Relaxed structures: Fm-3m RbI(100) on R-3m NaN3(01-12)

3 cells of RbI(100) on 4 of NaN3(01-12), with [001] along [2-1-10]; the film is strained by −0.1% and −2.9% in the plane and +0.4% along its normal. The learned potential PET-MAD placed the film on the substrate, for up to three pairs of terminations. DFT then relaxed up to 6 Å on each side of the interface, with the rest of the substrate held and the rest of the film rigid, and the same atoms of each slab alone.

The interface (15 I, 84 N, 28 Na and 15 Rb atoms), relaxed in r2SCAN+rVV10:
142
Lattice="-7.1029 0 0 -3.5514 -10.9642 0 0 0 50.4" pbc="T T F"
N -8.893 -8.604 7.546
N -5.342 -8.604 7.546
N -5.342 -3.121 7.546
N -1.79 -3.121 7.546
N -8.888 -9.732 7.838
N -5.337 -9.732 7.838
N -5.337 -4.25 7.838
N -1.785 -4.25 7.838
Na -7.113 -7.015 7.881
Na -3.562 -7.015 7.881
Na -7.113 -1.533 7.881
Na -3.562 -1.533 7.881
N -8.884 -10.873 8.134
N -5.333 -10.873 8.134
N -5.333 -5.391 8.134
N -1.782 -5.391 8.134
N -7.114 -7.394 10.321
N -3.562 -7.394 10.321
N -7.114 -1.912 10.321
N -3.562 -1.912 10.321
N -7.107 -8.499 10.705
N -3.556 -8.499 10.705
Na -8.883 -5.755 10.657
Na -5.331 -5.755 10.657
N -7.107 -3.017 10.705
N -3.556 -3.017 10.705
Na -5.331 -0.273 10.657
Na -1.78 -0.273 10.657
N -7.1 -9.605 11.093
N -3.549 -9.605 11.093
N -7.1 -4.123 11.093
N -3.549 -4.123 11.093
N -8.879 -6.249 13.097
N -5.327 -6.249 13.097
N -5.327 -0.767 13.097
N -1.776 -0.767 13.097
Na -7.103 -10.084 13.538
Na -3.551 -10.084 13.538
N -8.879 -7.342 13.538
N -5.327 -7.342 13.538
Na -7.103 -4.601 13.538
Na -3.551 -4.601 13.538
N -5.327 -1.86 13.538
N -1.776 -1.86 13.538
N -8.879 -8.436 13.979
N -5.327 -8.436 13.979
N -5.327 -2.954 13.979
N -1.776 -2.954 13.979
N -7.103 -10.581 15.95
N -3.551 -10.581 15.95
N -7.103 -5.099 15.95
N -3.551 -5.099 15.95
Na -8.879 -8.933 16.391
Na -5.327 -8.933 16.391
N -7.103 -6.192 16.391
N -3.551 -6.192 16.391
Na -5.327 -3.451 16.391
Na -1.776 -3.451 16.391
N -7.103 -0.71 16.391
N -3.551 -0.71 16.391
N -7.103 -7.286 16.832
N -3.551 -7.286 16.832
N -7.103 -1.803 16.832
N -3.551 -1.803 16.832
N -8.879 -9.431 18.802
N -5.327 -9.431 18.802
N -5.327 -3.948 18.802
N -1.776 -3.948 18.802
N -8.879 -10.524 19.243
N -5.327 -10.524 19.243
Na -7.103 -7.783 19.243
Na -3.551 -7.783 19.243
N -5.327 -5.042 19.243
N -1.776 -5.042 19.243
Na -7.103 -2.301 19.243
Na -3.552 -2.301 19.243
N -8.879 -6.135 19.684
N -5.327 -6.135 19.684
N -5.327 -0.653 19.684
N -1.776 -0.653 19.684
N -3.516 -8.261 21.726
N -7.065 -8.179 21.728
N -3.583 -2.759 21.69
N -7.137 -2.747 21.728
N -7.1 -9.311 22.033
N -3.551 -9.369 22.114
Na -8.883 -6.59 22.121
Na -5.252 -6.591 22.125
N -7.098 -3.871 22.06
N -3.545 -3.849 22.121
Na -5.354 -1.123 22.102
Na -1.806 -1.123 22.114
N -7.136 -10.441 22.341
N -7.059 -4.994 22.389
N -3.584 -10.473 22.501
N -3.508 -4.938 22.555
N -5.288 -1.435 24.621
Na -7.153 -10.7 24.723
N -8.88 -6.907 24.67
N -5.199 -6.918 24.697
N -1.92 -1.445 24.666
Na -7.045 -5.402 24.765
N -8.936 -8.057 24.913
N -5.26 -8.074 24.915
N -5.355 -2.577 24.902
N -1.732 -2.577 24.933
Na -3.59 -10.885 24.984
N -5.318 -9.217 25.148
Na -3.495 -5.192 25.051
N -8.995 -9.196 25.169
N -5.419 -3.708 25.187
N -1.548 -3.698 25.204
Rb -3.536 -8.062 27.95
Rb -7.068 -4.289 28.123
I -7.068 -0.704 28.122
I -7.088 -7.928 28.209
Rb -3.513 -0.701 28.224
I -3.515 -4.425 28.268
Rb -7.083 -7.975 31.805
I -3.531 -8.028 31.752
Rb -3.526 -4.386 31.848
I -7.077 -4.312 31.81
Rb -7.076 -0.681 31.813
I -3.525 -0.703 31.818
I -7.079 -8.002 35.469
Rb -3.527 -8.002 35.469
Rb -7.079 -4.347 35.469
I -3.527 -4.347 35.469
I -7.079 -0.692 35.469
Rb -3.527 -0.692 35.469
Rb -7.069 -7.993 39.144
I -3.53 -8.001 39.137
I -7.082 -4.346 39.137
Rb -3.517 -4.338 39.144
Rb -7.069 -0.683 39.144
I -3.53 -0.691 39.137
I -7.079 -8 42.816
Rb -3.526 -7.999 42.795
Rb -7.078 -4.345 42.795
I -3.527 -4.345 42.816
I -7.079 -0.691 42.816
Rb -3.526 -0.69 42.795

The strained slab of Fm-3m RbI(100) alone (15 I and 15 Rb atoms), relaxed in r2SCAN+rVV10:
30
Lattice="-7.1029 0 0 -3.5514 -10.9642 0 0 0 28" pbc="T T F"
I -7.083 -7.982 6.649
I -3.533 -4.333 6.649
Rb -3.532 -7.992 6.694
Rb -7.086 -4.33 6.7
I -7.077 -0.676 6.654
Rb -3.52 -0.683 6.694
Rb -7.083 -7.991 10.327
I -3.531 -7.995 10.345
I -7.082 -4.334 10.348
Rb -3.531 -4.344 10.329
Rb -7.071 -0.69 10.333
I -3.52 -0.687 10.342
I -7.078 -8.001 14.004
Rb -3.527 -8.001 14.004
Rb -7.078 -4.346 14.004
I -3.527 -4.346 14.004
I -7.078 -0.692 14.004
Rb -3.527 -0.692 14.004
Rb -7.068 -7.992 17.679
I -3.529 -8 17.672
I -7.081 -4.346 17.672
Rb -3.517 -4.338 17.679
Rb -7.068 -0.683 17.679
I -3.529 -0.691 17.672
Rb -3.526 -7.999 21.33
Rb -7.077 -4.344 21.33
Rb -3.526 -0.689 21.33
I -7.078 -8 21.351
I -3.527 -4.345 21.351
I -7.078 -0.69 21.351
